Relaxed crystal structures

Mg6HfS8 (Fm-3m), relaxed in r2SCAN:
{"group": "Fm-3m", "cell": {"a": 10.409}, "sites": [["Mg", "24d", 0, 0.25, 0.25], ["Hf", "4a", 0, 0, 0], ["S", "8c", 0.25, 0.25, 0.25], ["S", "24e", 0.2442, 0, 0]]}

CsNb6S8 (P-3), relaxed in r2SCAN:
{"group": "P-3", "cell": {"a": 9.817, "c": 3.398}, "sites": [["Cs", "1a", 0, 0, 0], ["Nb", "6g", 0.1086, 0.4858, 0.249], ["S", "2d", "1/3", "2/3", 0.7494], ["S", "6g", 0.0606, 0.7086, 0.2534]]}

CsNb12S16 (P-3), no spin, relaxed in r2SCAN:
{"group": "P-3", "cell": {"a": 9.789, "c": 6.724}, "sites": [["Cs", "1a", 0, 0, 0], ["Nb", "6g", 0.1091, 0.4846, 0.1259], ["Nb", "6g", 0.1093, 0.4859, 0.6234], ["S", "2d", "1/3", "2/3", 0.375], ["S", "2d", "1/3", "2/3", 0.8748], ["S", "6g", 0.0613, 0.7082, 0.1269], ["S", "6g", 0.0602, 0.7118, 0.6249]]}

Ca6ZrS8 (Fm-3m), relaxed in r2SCAN:
{"group": "Fm-3m", "cell": {"a": 11.303}, "sites": [["Ca", "24d", 0, 0.25, 0.25], ["Zr", "4a", 0, 0, 0], ["S", "8c", 0.25, 0.25, 0.25], ["S", "24e", 0.23, 0, 0]]}

Mg6ZrS8 (Fm-3m), relaxed in r2SCAN:
{"group": "Fm-3m", "cell": {"a": 10.422}, "sites": [["Mg", "24d", 0, 0.25, 0.25], ["Zr", "4a", 0, 0, 0], ["S", "8c", 0.25, 0.25, 0.25], ["S", "24e", 0.2459, 0, 0]]}

Ca6HfS8 (Fm-3m), relaxed in r2SCAN:
{"group": "Fm-3m", "cell": {"a": 11.291}, "sites": [["Ca", "24d", 0, 0.25, 0.25], ["Hf", "4a", 0, 0, 0], ["S", "8c", 0.25, 0.25, 0.25], ["S", "24e", 0.2282, 0, 0]]}

RbNb6S8 (P-3), relaxed in r2SCAN:
{"group": "P-3", "cell": {"a": 9.749, "c": 3.395}, "sites": [["Rb", "1a", 0, 0, 0], ["Nb", "6g", 0.109, 0.4861, 0.2493], ["S", "2d", "1/3", "2/3", 0.7497], ["S", "6g", 0.0593, 0.7108, 0.2523]]}

KNb6S8 (P-3), relaxed in r2SCAN:
{"group": "P-3", "cell": {"a": 9.697, "c": 3.399}, "sites": [["K", "1a", 0, 0, 0], ["Nb", "6g", 0.1094, 0.4863, 0.2494], ["S", "2d", "1/3", "2/3", 0.7497], ["S", "6g", 0.0582, 0.7123, 0.2518]]}

KNb12S16 (P-3), no spin, relaxed in r2SCAN:
{"group": "P-3", "cell": {"a": 9.708, "c": 6.752}, "sites": [["K", "1a", 0, 0, 0], ["Nb", "6g", 0.1095, 0.4854, 0.1256], ["Nb", "6g", 0.1099, 0.4855, 0.6239], ["S", "2d", "1/3", "2/3", 0.3746], ["S", "2d", "1/3", "2/3", 0.8752], ["S", "6g", 0.059, 0.7117, 0.1261], ["S", "6g", 0.0591, 0.7124, 0.6249]]}
